Relaxed crystal structures

GdAl (Cmcm), relaxed in r2SCAN:
{"group": "Cmcm", "cell": {"a": 9.095, "b": 7.505, "c": 5.607}, "sites": [["Gd", "8g", 0.1834, 0.3474, 0.25], ["Al", "4a", 0, 0, 0], ["Al", "4c", 0, 0.6945, 0.25]]}

Al2B3 (R-3m), relaxed in r2SCAN:
{"group": "R-3m", "cell": {"a": 2.991, "c": 35.97}, "sites": [["Al", "6c", 0, 0, 0.0458], ["Al", "6c", 0, 0, 0.1372], ["B", "6c", 0, 0, 0.3334], ["B", "6c", 0, 0, 0.4245], ["B", "6c", 0, 0, 0.2421]]}

VAl2B4 (R-3m), relaxed in r2SCAN:
{"group": "R-3m", "cell": {"a": 2.968, "c": 25.816}, "sites": [["V", "3a", 0, 0, 0], ["Al", "6c", 0, 0, 0.1252], ["B", "6c", 0, 0, 0.3958], ["B", "6c", 0, 0, 0.2709]]}

VAlB4 (P6/mmm), relaxed in r2SCAN:
{"group": "P6/mmm", "cell": {"a": 2.951, "c": 6.489}, "sites": [["V", "1a", 0, 0, 0], ["Al", "1b", 0, 0, 0.5], ["B", "4h", "1/3", "2/3", 0.2484]]}

AlB (P-3m1), relaxed in r2SCAN:
{"group": "P-3m1", "cell": {"a": 2.967, "c": 16.625}, "sites": [["Al", "2c", 0, 0, 0.0993], ["Al", "2c", 0, 0, 0.2993], ["Al", "2d", "1/3", "2/3", 0.4325], ["B", "2d", "1/3", "2/3", 0], ["B", "2d", "1/3", "2/3", 0.1958], ["B", "2d", "1/3", "2/3", 0.8028]]}

GaAl2B3 (P-3m1), relaxed in r2SCAN:
{"group": "P-3m1", "cell": {"a": 2.983, "c": 16.641}, "sites": [["Al", "2c", 0, 0, 0.0992], ["Al", "2c", 0, 0, 0.2986], ["Ga", "2d", "1/3", "2/3", 0.4309], ["B", "2d", "1/3", "2/3", -0.0004], ["B", "2d", "1/3", "2/3", 0.1958], ["B", "2d", "1/3", "2/3", 0.8024]]}

Ni4Al3Si5 (P-43m), relaxed in r2SCAN:
{"group": "P-43m", "cell": {"a": 5.448}, "sites": [["Ni", "4e", 0.2439, 0.2439, 0.2439], ["Al", "3c", 0, 0.5, 0.5], ["Si", "1a", 0, 0, 0], ["Si", "1b", 0.5, 0.5, 0.5], ["Si", "3d", 0.5, 0, 0]]}

Ni4Al3Si5 (R3m), relaxed in r2SCAN:
{"group": "R3m", "cell": {"a": 3.849, "c": 37.784}, "sites": [["Ni", "3a", 0, 0, 0], ["Ni", "3a", 0, 0, 0.2535], ["Ni", "3a", 0, 0, 0.5022], ["Ni", "3a", 0, 0, 0.7517], ["Al", "3a", 0, 0, 0.4387], ["Al", "3a", 0, 0, 0.565], ["Al", "3a", 0, 0, 0.6894], ["Si", "3a", 0, 0, 0.0638], ["Si", "3a", 0, 0, 0.19], ["Si", "3a", 0, 0, 0.3143], ["Si", "3a", 0, 0, 0.8142], ["Si", "3a", 0, 0, 0.9394]]}

AlB (R-3m), relaxed in r2SCAN:
{"group": "R-3m", "cell": {"a": 2.974, "c": 82.311}, "sites": [["Al", "6c", 0, 0, 0.0199], ["Al", "6c", 0, 0, 0.0597], ["Al", "6c", 0, 0, 0.1], ["Al", "6c", 0, 0, 0.4598], ["Al", "6c", 0, 0, 0.1801], ["B", "6c", 0, 0, 0.3334], ["B", "6c", 0, 0, 0.3729], ["B", "6c", 0, 0, 0.2937], ["B", "6c", 0, 0, 0.4125], ["B", "6c", 0, 0, 0.2538]]}
